Relaxed structures from a DFT study of one NO molecule in amorphous SiOCN with 11% H (modelled as Si40O40N18C10H14)

They can include metastable forms, forms that only their symmetry keeps from distorting, and reference structures, such as a clean host or a free molecule. Many lattices were held, and may come from another functional. Learned potentials proposed many of the starting structures, and made any amorphous part.

A cell of the film with one added NO (10 C, 14 H, 19 N, 41 O and 40 Si atoms, net moment 1 μB), relaxed in r2SCAN+rVV10:
124
Lattice="11.5978 0.2171 0.1081 0.2184 11.4868 0.0479 0.108 0.0469 11.7764" pbc="T T T"
O 9.158 3.04 0.114
Si 4.685 10.019 0.145
Si 2.867 4.249 0.166
Si 7.18 6.702 0.235
N 6.391 10.62 0.154
O 1.49 5.112 0.373
Si 4.376 6.948 0.358
O 4.763 1.897 0.669
N 8.3 5.513 0.759
O 11.488 2.34 0.923
Si 6.074 2.767 1.059
O 5.838 6.887 1.156
O 3.038 7.147 1.199
O 7.131 1.547 1.367
Si 0.515 5.56 1.616
O 4.036 9.746 1.615
Si 7.096 11.423 1.583
O 3.184 3.719 1.669
O 11.7 7.36 1.764
N 10.825 4.665 2.01
O 8.594 10.876 2.058
Si 9.153 5.09 2.175
O 5.781 3.817 2.289
Si 11.352 3.056 2.424
O 8.371 3.781 2.773
Si 2.763 6.863 2.761
O 10.815 9.447 2.85
O 6.105 11.229 2.866
O 1.216 2.779 3.046
Si 0.349 8.084 3.002
Si 2.405 3.909 3.074
C 1.586 5.503 3.088
O 8.144 8.587 3.05
Si 9.231 9.818 3.113
O 9.223 6.303 3.243
N 2.085 8.421 3.212
Si 3.5 9.508 3.163
O 4.6 1.938 3.32
O 4.231 6.421 3.275
H 2.459 0.373 3.421
O 10.342 2.429 3.543
H 5.847 9.202 3.53
Si 5.058 3.436 3.71
Si 4.826 0.451 3.858
Si 8.21 7.273 4.028
C 3.361 11.154 3.957
Si 8.873 2.963 4.099
C 5.006 8.834 4.125
N 3.57 4.051 4.323
N 6.821 6.345 4.433
Si 5.221 7.049 4.404
H 7.989 0.636 4.476
O 11.622 7.422 4.502
Si 0.761 5.749 4.69
O 9.349 10.317 4.679
C 8.119 1.56 5.034
N 6.131 3.568 5.037
H 3.049 11.043 5.002
H 5.067 9.359 5.089
O 5.517 0.724 5.316
N 8.732 4.243 5.294
O 11.37 4.775 5.318
O 8.82 7.901 5.384
Si 7.152 4.932 5.509
Si 3.478 5.076 5.737
H 8.916 1.341 5.763
Si 6.472 1.986 5.787
O 1.961 5.693 5.816
N 4.51 6.468 5.857
Si 9.365 9.319 5.973
Si 10.057 4.601 6.27
H 11.778 8.697 6.396
O 9.751 6.046 6.87
O 6.471 8.107 6.918
O 3.97 4.167 7
C 10.861 8.828 6.973
O 8.3 9.909 7.08
Si 5.515 6.806 7.196
C 6.685 5.344 7.348
N 6.083 2.322 7.431
O 10.135 3.441 7.439
Si 5.454 3.941 7.689
O 4.181 10.911 7.71
Si 10.299 7.244 7.827
H 11.044 9.567 7.766
Si 7.52 8.793 7.983
O 4.71 7.287 8.549
N 3.557 10.357 8.528
N 11.439 6.348 8.789
C 8.73 7.612 8.768
Si 6.624 1.631 8.927
Si 9.476 3.19 8.933
Si 7.791 5.952 8.899
H 0.761 6.526 8.872
O 8.049 2.429 9.068
H 11.534 2.126 9.318
O 5.099 4.122 9.251
O 7.341 11.619 9.253
N 6.577 9.234 9.368
C 9.018 4.814 9.719
N 10.681 2.289 9.848
Si 5.571 7.91 9.822
H 9.748 10.599 9.753
O 5.314 1.68 9.891
H 2.724 3.091 9.945
Si 10.592 5.735 10.167
C 6.577 6.358 10.308
Si 7.357 10.433 10.382
Si 9.19 8.223 10.532
Si 5.581 4.849 10.602
C 9.221 10.071 10.552
N 2.985 2.872 10.908
Si 4.173 1.574 11.044
O 11.32 4.558 11.022
O 10.338 7.135 11.018
H 2.904 11.2 11.08
N 4.658 8.451 11.159
N 3.903 11.383 11.168
Si 10.821 3.026 11.4
Si 8.284 4.274 11.373
N 4.203 5.41 11.441
N 6.644 3.758 11.464
H 9.595 10.43 11.519
O 8.081 8.134 11.763

A cell of the film with one added NO (10 C, 14 H, 19 N, 41 O and 40 Si atoms, net moment 1 μB), relaxed in r2SCAN+rVV10:
124
Lattice="11.5978 0.2171 0.1081 0.2184 11.4868 0.0479 0.108 0.0469 11.7764" pbc="T T T"
O 9.166 3.05 0.12
Si 2.877 4.258 0.171
Si 7.189 6.711 0.244
Si 4.697 10.032 0.152
N 6.404 10.63 0.167
O 1.5 5.122 0.378
Si 4.384 6.96 0.363
O 4.773 1.907 0.676
N 8.309 5.523 0.767
O 11.494 2.351 0.932
Si 6.082 2.778 1.064
O 5.846 6.901 1.162
O 3.046 7.158 1.204
O 7.141 1.561 1.376
Si 0.524 5.573 1.622
O 4.056 9.748 1.624
Si 7.106 11.437 1.594
O 3.193 3.73 1.675
O 11.709 7.373 1.77
N 10.834 4.678 2.017
O 8.604 10.892 2.07
Si 9.162 5.103 2.183
O 5.791 3.833 2.292
Si 11.36 3.068 2.432
O 8.38 3.794 2.781
Si 2.772 6.876 2.767
O 10.825 9.46 2.856
O 6.114 11.245 2.877
Si 0.359 8.098 3.008
O 1.224 2.792 3.054
Si 2.413 3.922 3.079
C 1.595 5.516 3.094
O 8.154 8.603 3.059
Si 9.242 9.833 3.123
O 9.232 6.317 3.249
N 2.094 8.434 3.217
Si 3.51 9.52 3.169
O 4.608 1.955 3.321
O 4.241 6.438 3.283
H 2.466 0.385 3.398
O 10.35 2.442 3.552
H 5.855 9.229 3.56
Si 5.067 3.454 3.713
Si 4.827 0.468 3.858
C 3.362 11.171 3.949
Si 8.219 7.288 4.035
Si 8.879 2.975 4.106
C 5.01 8.851 4.144
N 3.579 4.065 4.328
N 6.83 6.36 4.441
Si 5.229 7.065 4.414
H 7.978 0.652 4.463
O 11.631 7.436 4.508
Si 0.771 5.764 4.696
O 9.363 10.332 4.688
C 8.117 1.569 5.032
N 6.138 3.584 5.042
H 3.034 11.066 4.99
H 5.056 9.368 5.113
O 5.505 0.746 5.323
N 8.74 4.253 5.303
O 11.378 4.791 5.324
O 8.832 7.915 5.391
Si 7.161 4.946 5.516
Si 3.487 5.089 5.744
H 8.911 1.333 5.758
Si 6.474 2.002 5.791
O 1.97 5.706 5.823
N 4.52 6.479 5.866
Si 9.377 9.332 5.98
Si 10.066 4.615 6.277
H 11.79 8.709 6.407
O 9.756 6.058 6.878
O 6.491 8.111 6.924
O 3.979 4.177 7.005
C 10.871 8.84 6.981
O 8.312 9.923 7.087
Si 5.525 6.818 7.203
N 6.091 2.333 7.436
O 10.15 3.455 7.446
C 6.693 5.356 7.355
O 3.75 10.489 7.606
Si 5.462 3.953 7.696
N 4.872 10.814 7.662
Si 10.307 7.256 7.835
H 11.054 9.578 7.775
Si 7.531 8.807 7.988
O 4.723 7.309 8.556
N 11.447 6.359 8.795
C 8.739 7.625 8.778
Si 6.635 1.638 8.932
Si 9.486 3.203 8.937
Si 7.802 5.963 8.906
H 0.772 6.532 8.871
O 8.056 2.449 9.062
H 11.541 2.137 9.325
O 5.104 4.139 9.256
O 7.377 11.639 9.281
N 6.584 9.253 9.375
C 9.029 4.826 9.726
Si 5.589 7.917 9.832
H 9.764 10.609 9.771
O 5.337 1.703 9.905
N 10.687 2.298 9.855
H 2.739 3.101 9.95
Si 10.604 5.744 10.174
C 6.588 6.368 10.316
Si 7.374 10.446 10.399
Si 9.203 8.231 10.542
Si 5.59 4.859 10.609
C 9.237 10.077 10.567
N 2.997 2.881 10.913
Si 4.187 1.58 11.048
O 11.331 4.566 11.028
O 10.35 7.142 11.028
H 2.932 11.197 11.033
N 4.667 8.463 11.161
N 3.922 11.391 11.172
Si 10.83 3.035 11.406
Si 8.294 4.285 11.379
N 4.213 5.421 11.448
N 6.654 3.771 11.469
H 9.609 10.432 11.536
O 8.089 8.144 11.77

A cell of the film with one added NO (10 C, 14 H, 19 N, 41 O and 40 Si atoms, net moment 1 μB), relaxed in r2SCAN+rVV10:
124
Lattice="11.5978 0.2171 0.1081 0.2184 11.4868 0.0479 0.108 0.0469 11.7764" pbc="T T T"
O 9.172 3.054 0.122
Si 2.882 4.261 0.173
Si 7.195 6.716 0.244
Si 4.699 10.036 0.15
N 6.407 10.636 0.162
O 1.504 5.124 0.38
Si 4.389 6.963 0.363
O 4.777 1.913 0.679
N 8.315 5.528 0.767
O 11.501 2.354 0.933
Si 6.087 2.781 1.067
O 5.851 6.905 1.161
O 3.05 7.16 1.205
O 7.146 1.563 1.376
Si 0.528 5.574 1.623
O 4.058 9.749 1.621
Si 7.111 11.439 1.591
O 3.197 3.732 1.677
O 11.713 7.374 1.771
N 10.838 4.679 2.018
O 8.608 10.892 2.066
Si 9.167 5.105 2.184
O 5.795 3.835 2.295
Si 11.364 3.07 2.433
O 8.384 3.796 2.781
Si 2.776 6.877 2.767
O 10.829 9.461 2.856
O 6.12 11.245 2.875
Si 0.363 8.099 3.008
O 1.228 2.794 3.055
Si 2.417 3.924 3.081
C 1.599 5.517 3.095
O 8.158 8.603 3.057
Si 9.246 9.834 3.121
N 2.098 8.435 3.217
Si 3.514 9.52 3.167
O 4.617 1.955 3.325
O 9.236 6.318 3.251
O 4.245 6.436 3.282
H 2.477 0.388 3.39
H 5.86 9.224 3.548
O 10.353 2.443 3.552
Si 5.072 3.454 3.716
Si 4.836 0.467 3.861
C 3.369 11.173 3.944
Si 8.223 7.289 4.035
Si 8.883 2.976 4.106
C 5.017 8.851 4.136
N 3.583 4.066 4.33
N 6.833 6.361 4.44
Si 5.233 7.066 4.412
H 7.986 0.652 4.469
O 11.635 7.437 4.508
Si 0.774 5.765 4.697
O 9.364 10.333 4.686
C 8.122 1.571 5.035
N 6.142 3.585 5.045
H 3.035 11.068 4.983
H 5.063 9.37 5.104
O 5.515 0.741 5.326
N 8.744 4.255 5.303
O 11.382 4.791 5.325
O 8.833 7.917 5.392
Si 7.165 4.948 5.517
Si 3.491 5.092 5.744
H 8.918 1.34 5.761
Si 6.478 2.001 5.794
O 1.974 5.708 5.823
N 4.524 6.482 5.865
Si 9.38 9.334 5.98
Si 10.069 4.616 6.277
H 11.794 8.712 6.406
O 9.761 6.06 6.877
O 6.486 8.124 6.925
O 3.983 4.181 7.007
C 10.876 8.841 6.98
O 8.316 9.924 7.087
Si 5.528 6.824 7.202
N 6.095 2.337 7.439
O 10.152 3.456 7.446
C 6.697 5.361 7.356
N 3.639 10.16 7.431
Si 5.466 3.957 7.697
Si 10.313 7.257 7.833
H 11.058 9.579 7.774
O 4.492 10.852 7.82
Si 7.537 8.807 7.99
O 4.726 7.314 8.556
N 11.452 6.361 8.794
C 8.745 7.626 8.775
Si 6.639 1.645 8.935
Si 9.492 3.205 8.94
Si 7.806 5.966 8.906
H 0.777 6.533 8.87
O 8.064 2.444 9.072
H 11.55 2.146 9.327
O 5.11 4.14 9.258
O 7.356 11.634 9.259
N 6.593 9.247 9.377
C 9.033 4.829 9.727
Si 5.594 7.92 9.833
H 9.763 10.614 9.76
O 5.34 1.705 9.909
N 10.695 2.304 9.857
H 2.741 3.104 9.952
Si 10.607 5.749 10.174
C 6.593 6.37 10.316
Si 7.373 10.449 10.39
Si 9.205 8.238 10.539
Si 5.595 4.862 10.611
C 9.236 10.086 10.559
N 3 2.884 10.916
O 11.334 4.572 11.031
O 10.354 7.149 11.024
Si 4.189 1.583 11.052
H 2.925 11.211 11.068
N 4.67 8.466 11.16
N 3.92 11.397 11.18
Si 10.835 3.041 11.409
Si 8.299 4.288 11.381
N 4.217 5.424 11.45
N 6.659 3.774 11.472
H 9.61 10.444 11.526
O 8.096 8.148 11.77

A cell of the film with one added NO (10 C, 14 H, 19 N, 41 O and 40 Si atoms, net moment 1 μB), relaxed in r2SCAN+rVV10:
124
Lattice="11.5978 0.2171 0.1081 0.2184 11.4868 0.0479 0.108 0.0469 11.7764" pbc="T T T"
O 9.179 3.048 0.121
Si 4.702 10.034 0.148
Si 2.89 4.255 0.175
Si 7.202 6.712 0.245
N 6.41 10.63 0.163
O 1.513 5.12 0.383
Si 4.397 6.958 0.365
O 4.782 1.908 0.679
N 8.323 5.523 0.769
O 11.509 2.351 0.934
Si 6.093 2.774 1.067
O 5.859 6.901 1.164
O 3.06 7.158 1.208
O 7.152 1.555 1.375
Si 0.537 5.568 1.626
O 4.054 9.758 1.62
Si 7.116 11.432 1.593
O 3.207 3.729 1.68
O 11.722 7.368 1.774
N 10.847 4.673 2.022
O 8.614 10.884 2.067
Si 9.175 5.099 2.186
O 5.803 3.823 2.3
Si 11.374 3.064 2.435
O 8.393 3.789 2.783
Si 2.785 6.87 2.769
O 10.838 9.456 2.86
O 6.128 11.24 2.881
Si 0.372 8.093 3.011
O 1.238 2.787 3.057
Si 2.426 3.917 3.084
C 1.607 5.511 3.098
O 8.168 8.595 3.058
Si 9.253 9.827 3.121
N 2.107 8.429 3.221
Si 3.523 9.516 3.167
O 4.62 1.944 3.334
O 9.247 6.311 3.254
O 4.253 6.425 3.283
H 2.475 0.378 3.453
H 5.87 9.194 3.508
O 10.364 2.437 3.555
Si 5.08 3.444 3.72
Si 4.847 0.458 3.873
Si 8.233 7.282 4.037
C 3.384 11.156 3.973
Si 8.893 2.97 4.108
C 5.034 8.839 4.119
N 3.591 4.059 4.333
N 6.844 6.352 4.44
Si 5.245 7.056 4.408
H 7.998 0.647 4.474
O 11.645 7.432 4.512
Si 0.783 5.759 4.699
O 9.371 10.326 4.687
C 8.134 1.566 5.04
N 6.151 3.577 5.048
H 3.081 11.028 5.019
H 5.112 9.372 5.076
O 5.529 0.733 5.336
N 8.754 4.25 5.305
O 11.393 4.784 5.33
O 8.842 7.91 5.393
Si 7.174 4.941 5.519
Si 3.503 5.09 5.743
H 8.932 1.336 5.764
Si 6.491 1.995 5.8
O 1.982 5.699 5.827
N 4.533 6.481 5.863
Si 9.386 9.328 5.981
Si 10.078 4.61 6.28
O 1.611 2.011 6.411
H 11.799 8.707 6.407
O 9.77 6.055 6.878
O 6.496 8.117 6.923
O 3.992 4.181 7.008
C 10.882 8.837 6.982
O 8.323 9.92 7.088
Si 5.537 6.819 7.203
N 6.108 2.335 7.444
O 10.162 3.452 7.449
C 6.705 5.356 7.356
N 1.826 2.053 7.554
Si 5.475 3.954 7.7
Si 10.318 7.253 7.836
H 11.062 9.575 7.776
Si 7.541 8.803 7.991
O 4.733 7.301 8.556
N 11.459 6.357 8.797
C 8.75 7.623 8.777
Si 6.65 1.644 8.94
Si 9.503 3.201 8.944
Si 7.812 5.963 8.909
H 0.781 6.533 8.877
O 8.079 2.436 9.08
H 11.582 2.213 9.322
O 5.117 4.137 9.26
O 7.362 11.629 9.259
N 6.594 9.246 9.373
C 9.039 4.826 9.729
Si 5.595 7.918 9.831
H 9.766 10.612 9.761
O 5.35 1.704 9.912
N 10.716 2.307 9.854
H 2.714 3.08 9.963
Si 10.612 5.747 10.178
C 6.598 6.367 10.318
Si 7.375 10.445 10.39
Si 9.21 8.235 10.54
Si 5.602 4.858 10.613
C 9.239 10.083 10.56
N 3.004 2.878 10.921
O 11.339 4.573 11.037
O 10.36 7.149 11.025
Si 4.194 1.581 11.051
H 2.93 11.21 11.063
N 4.675 8.461 11.163
N 3.927 11.393 11.17
Si 10.844 3.038 11.41
Si 8.306 4.283 11.382
N 6.666 3.77 11.474
N 4.225 5.419 11.453
H 9.612 10.442 11.527
O 8.102 8.144 11.772

A cell of the film with one added NO (10 C, 14 H, 19 N, 41 O and 40 Si atoms, net moment 1 μB), relaxed in r2SCAN+rVV10:
124
Lattice="11.5978 0.2171 0.1081 0.2184 11.4868 0.0479 0.108 0.0469 11.7764" pbc="T T T"
O 9.195 3.082 0.141
Si 2.898 4.266 0.192
Si 4.7 10.05 0.161
N 6.408 10.652 0.172
Si 7.209 6.744 0.263
O 1.52 5.126 0.403
Si 4.406 6.976 0.39
O 4.792 1.909 0.696
N 8.326 5.554 0.787
O 11.523 2.38 0.933
Si 6.096 2.787 1.087
O 5.872 6.941 1.188
O 3.061 7.18 1.221
O 7.159 1.573 1.397
Si 0.541 5.584 1.635
O 4.054 9.777 1.634
Si 7.116 11.448 1.602
O 3.201 3.721 1.695
O 11.719 7.382 1.785
N 10.846 4.693 2.027
O 8.617 10.895 2.058
Si 9.177 5.124 2.202
O 5.797 3.84 2.313
Si 11.371 3.082 2.438
O 8.387 3.815 2.791
Si 2.784 6.886 2.78
O 10.833 9.465 2.879
O 6.135 11.251 2.894
Si 0.369 8.104 3.025
O 8.165 8.604 3.049
O 1.227 2.802 3.074
Si 2.422 3.926 3.095
C 1.611 5.524 3.109
Si 9.246 9.841 3.119
N 2.104 8.442 3.236
Si 3.519 9.531 3.179
O 4.626 1.956 3.346
O 9.249 6.327 3.282
O 4.251 6.434 3.292
H 2.482 0.395 3.452
O 10.352 2.45 3.548
H 5.865 9.207 3.526
Si 5.073 3.458 3.732
Si 4.851 0.469 3.884
Si 8.222 7.303 4.045
C 3.385 11.173 3.982
Si 8.885 2.986 4.109
C 5.027 8.851 4.133
N 3.584 4.068 4.347
Si 5.236 7.068 4.42
H 7.99 0.665 4.484
N 6.837 6.367 4.45
O 11.643 7.437 4.524
Si 0.781 5.763 4.704
O 9.341 10.36 4.678
C 8.128 1.586 5.046
H 3.075 11.053 5.027
N 6.146 3.595 5.058
H 5.1 9.382 5.092
O 5.529 0.746 5.35
N 8.745 4.263 5.312
O 11.397 4.772 5.316
O 8.807 7.956 5.399
Si 7.167 4.957 5.525
H 8.928 1.357 5.769
Si 6.485 2.013 5.81
Si 3.495 5.093 5.761
O 1.965 5.693 5.854
N 4.523 6.49 5.876
Si 9.358 9.375 5.979
Si 10.074 4.642 6.264
H 11.768 8.746 6.403
O 9.83 6.121 6.804
O 6.481 8.143 6.922
O 3.999 4.186 7.018
C 10.851 8.89 6.975
O 8.294 9.958 7.091
Si 5.538 6.835 7.206
C 6.708 5.376 7.366
N 6.104 2.355 7.454
O 10.169 3.521 7.471
Si 5.478 3.974 7.717
Si 10.287 7.307 7.824
H 11.043 9.625 7.769
Si 7.521 8.834 7.99
H 0.461 5.643 8.166
O 4.753 7.318 8.569
N 11.417 6.431 8.82
C 8.732 7.647 8.771
Si 6.648 1.664 8.947
Si 7.803 5.981 8.929
Si 9.494 3.233 8.956
O 8.08 2.451 9.072
O 2.476 5.428 9.19
H 11.555 2.159 9.331
O 5.127 4.168 9.279
N 2.374 6.59 9.286
O 7.352 11.649 9.262
N 6.587 9.269 9.382
C 9.02 4.842 9.756
H 9.754 10.644 9.753
O 5.353 1.73 9.924
N 10.704 2.33 9.863
Si 5.6 7.938 9.851
H 2.78 3.128 9.968
Si 10.6 5.774 10.177
C 6.6 6.389 10.341
Si 7.368 10.47 10.397
Si 9.199 8.269 10.53
Si 5.613 4.873 10.643
C 9.232 10.113 10.554
N 3.02 2.894 10.931
O 11.354 4.601 11.016
O 10.346 7.181 10.995
H 2.939 11.22 11.042
Si 4.202 1.594 11.067
N 4.681 8.477 11.181
N 3.931 11.408 11.177
Si 10.854 3.07 11.413
Si 8.306 4.306 11.407
N 6.674 3.779 11.496
N 4.255 5.424 11.511
H 9.613 10.465 11.52
O 8.104 8.177 11.772

A cell of the film with one added NO (10 C, 14 H, 19 N, 41 O and 40 Si atoms, net moment 1 μB), relaxed in r2SCAN+rVV10:
124
Lattice="11.5978 0.2171 0.1081 0.2184 11.4868 0.0479 0.108 0.0469 11.7764" pbc="T T T"
O 9.205 3.086 0.124
Si 2.907 4.243 0.207
Si 4.701 10.039 0.157
N 6.406 10.645 0.167
Si 7.209 6.74 0.253
O 1.529 5.111 0.403
Si 4.409 6.961 0.391
O 4.801 1.909 0.689
N 8.333 5.554 0.773
O 11.534 2.389 0.921
Si 6.108 2.783 1.081
O 5.876 6.935 1.185
O 3.061 7.166 1.216
O 7.166 1.565 1.391
Si 0.543 5.574 1.633
O 4.055 9.767 1.629
Si 7.117 11.441 1.596
O 3.199 3.7 1.709
O 11.727 7.374 1.777
N 10.846 4.687 2.023
O 8.618 10.886 2.049
Si 9.177 5.118 2.191
O 5.798 3.834 2.308
Si 11.369 3.076 2.432
O 8.385 3.807 2.773
Si 2.782 6.875 2.777
O 10.834 9.46 2.865
O 6.138 11.244 2.89
Si 0.371 8.1 3.016
O 8.165 8.597 3.039
O 1.218 2.795 3.081
Si 2.414 3.916 3.105
C 1.605 5.517 3.111
Si 9.247 9.832 3.109
N 2.106 8.435 3.229
Si 3.52 9.522 3.175
O 4.629 1.946 3.34
O 9.249 6.32 3.271
O 4.25 6.422 3.285
H 2.484 0.386 3.446
O 10.346 2.438 3.532
H 5.866 9.198 3.516
Si 5.071 3.449 3.726
Si 4.852 0.461 3.881
Si 8.221 7.294 4.033
C 3.386 11.164 3.977
Si 8.879 2.975 4.094
C 5.029 8.841 4.124
N 3.583 4.055 4.349
N 6.837 6.357 4.44
Si 5.237 7.058 4.41
H 7.978 0.654 4.468
O 11.643 7.442 4.519
Si 0.781 5.771 4.711
O 9.343 10.351 4.669
C 8.121 1.574 5.029
H 3.076 11.045 5.022
N 6.142 3.587 5.053
H 5.105 9.371 5.084
O 5.525 0.739 5.349
N 8.743 4.247 5.296
O 11.38 4.806 5.34
O 8.806 7.947 5.388
Si 7.169 4.947 5.516
H 8.925 1.345 5.747
Si 6.485 2.007 5.804
Si 3.496 5.088 5.755
O 1.979 5.705 5.839
N 4.524 6.484 5.866
Si 9.347 9.367 5.971
Si 10.057 4.628 6.274
H 11.751 8.725 6.395
O 9.7 6.075 6.845
O 6.466 8.144 6.91
O 3.996 4.188 7.022
C 10.834 8.864 6.969
O 8.281 9.954 7.078
Si 5.535 6.829 7.195
C 6.701 5.371 7.358
N 6.111 2.353 7.45
O 10.147 3.479 7.45
Si 5.478 3.969 7.713
Si 10.242 7.279 7.798
H 11.022 9.589 7.772
Si 7.502 8.836 7.983
O 4.744 7.311 8.558
N 11.386 6.397 8.744
H 0.67 6.662 8.797
C 8.704 7.652 8.763
Si 6.651 1.66 8.945
Si 9.497 3.227 8.946
Si 7.793 5.982 8.911
O 8.081 2.448 9.091
O 2.489 5.342 9.18
H 11.572 2.201 9.315
O 5.13 4.158 9.277
O 7.354 11.643 9.253
N 2.509 6.483 9.425
N 6.566 9.271 9.375
C 9.026 4.85 9.728
H 9.746 10.644 9.743
Si 5.593 7.93 9.846
O 5.352 1.719 9.918
N 10.721 2.345 9.854
H 2.756 3.106 9.982
Si 10.595 5.783 10.15
C 6.594 6.382 10.334
Si 7.362 10.464 10.389
Si 9.199 8.265 10.52
C 9.228 10.11 10.543
Si 5.617 4.862 10.641
N 3.018 2.876 10.941
O 11.348 4.626 11.014
O 10.358 7.187 10.997
Si 4.207 1.583 11.066
H 2.935 11.221 11.063
N 4.676 8.464 11.179
N 3.931 11.399 11.178
Si 10.866 3.086 11.402
Si 8.317 4.309 11.39
N 6.688 3.774 11.488
N 4.264 5.401 11.524
H 9.607 10.465 11.51
O 8.102 8.173 11.761

A cell of the film with one added NO (10 C, 14 H, 19 N, 41 O and 40 Si atoms, net moment 1 μB), relaxed in r2SCAN+rVV10:
124
Lattice="11.5815 -0.0167 -0.0418 -0.0167 11.3919 0.1708 -0.0417 0.1703 11.4235" pbc="T T T"
Si 0.804 3.092 0.315
Si 3.909 7.572 0.288
Si 6.079 5.603 0.447
O 5.463 7.092 0.465
Si 4.003 10.443 0.669
N 6.764 2.415 0.752
O 5.378 11.357 0.772
Si 5.273 1.569 0.969
Si 11.051 5.584 1.021
O 0.93 6.273 1.033
N 1.985 2.101 1.068
N 11.375 3.896 1.367
N 2.998 4.659 1.719
N 3.087 7.471 1.794
Si 7.236 3.528 2.046
O 8.84 3.618 1.968
N 6.429 5.066 2.023
Si 2.095 6.097 2.196
Si 2.865 2.97 2.318
N 10.302 6.41 2.311
H 9.283 6.457 2.323
N 3.692 10.134 2.317
H 6.189 8.207 2.423
H 11.202 1.127 2.615
Si 10.305 3.271 2.586
C 4.404 1.787 2.745
Si 3.805 8.494 2.929
N 10.556 1.68 3.183
C 5.523 7.837 3.216
Si 3.645 0.082 3.268
Si 6.003 6.001 3.432
O 6.922 2.965 3.521
O 1.952 3.169 3.656
O 10.455 4.275 3.847
Si 10.946 5.837 3.804
O 2.157 0.377 3.918
C 1.299 5.961 3.932
H 5.929 8.295 4.128
O 4.896 5.004 4.152
Si 5.731 2.169 4.273
N 2.859 8.464 4.324
H 7.91 7.181 4.362
O 6.427 0.739 4.606
H 8.114 5.435 4.607
C 7.388 6.253 4.617
Si 10.245 0.92 4.701
Si 1.719 4.308 4.814
O 4.327 10.741 4.758
O 8.942 11.319 4.891
O 10.209 6.482 5.083
Si 1.794 7.378 5.074
O -0.007 0.157 5.278
Si 1.593 0.123 5.436
Si 3.501 9.543 5.47
H 11.055 3.594 5.593
O 0.465 8.15 5.617
O 3.056 4.297 5.74
Si 4.635 4.542 5.704
Si 7.502 11.359 5.692
O 9.817 1.948 5.879
N 5.46 2.963 5.865
N 7.192 9.706 5.928
C 0.446 3.841 6.037
H 6.205 9.454 6.02
O 2.18 10.118 6.193
Si 10.744 7.463 6.273
H 0.864 2.9 6.432
Si 6.801 6.243 6.372
O 4.575 8.725 6.353
O 2.596 6.981 6.458
O 2.209 1.106 6.589
N 5.095 5.981 6.627
O 9.629 8.588 6.596
O 7.388 4.813 6.839
Si 4.076 7.309 7.08
Si 8.112 8.858 7.093
C 7.489 0.851 7.223
O 7.311 7.459 7.319
Si 9.219 1.708 7.372
Si 5.954 2.083 7.401
Si 0.3 4.782 7.599
C 11.084 6.418 7.738
O 4.57 1.318 7.825
O 8.974 3.181 7.902
Si 3.006 0.848 8.02
O 1.843 4.925 8.101
Si 7.784 4.184 8.246
H 10.106 6.265 8.208
O 10.484 1.188 8.361
H 0.122 6.976 8.508
O 8.222 9.732 8.477
O 11.366 3.651 8.673
N 4.086 7.964 8.658
O 3.206 10.683 8.704
O 3.902 3.845 8.823
N 0.348 9.853 8.758
Si 7.239 11.006 8.862
O 8.524 5.395 9.028
C 6.515 3.094 9.056
Si 2.304 3.748 9.095
O 5.754 10.307 9.064
C 1.946 1.88 9.203
Si 0.031 2.12 9.198
H 3.682 7.324 9.345
Si 4.293 9.576 9.289
O 0.126 10.072 9.881
Si 4.991 3.508 9.976
H 8.987 0.422 10.176
C 7.892 0.523 10.243
Si 7.519 2.352 10.568
Si 8.794 5.079 10.581
O 8.759 3.443 10.715
N 1.886 4.211 10.708
O 11.4 2.243 10.779
O 3.046 6.62 10.869
Si 2.691 1.648 10.987
N 4.304 2.256 10.997
N 4.889 4.829 11.039
N 4.033 9.289 11.014
O 10.155 5.791 11.067
O 7.517 5.777 11.245
H 7.579 11.358 11.312
Si 3.189 5.072 11.436
O 2.745 11.461 11.454
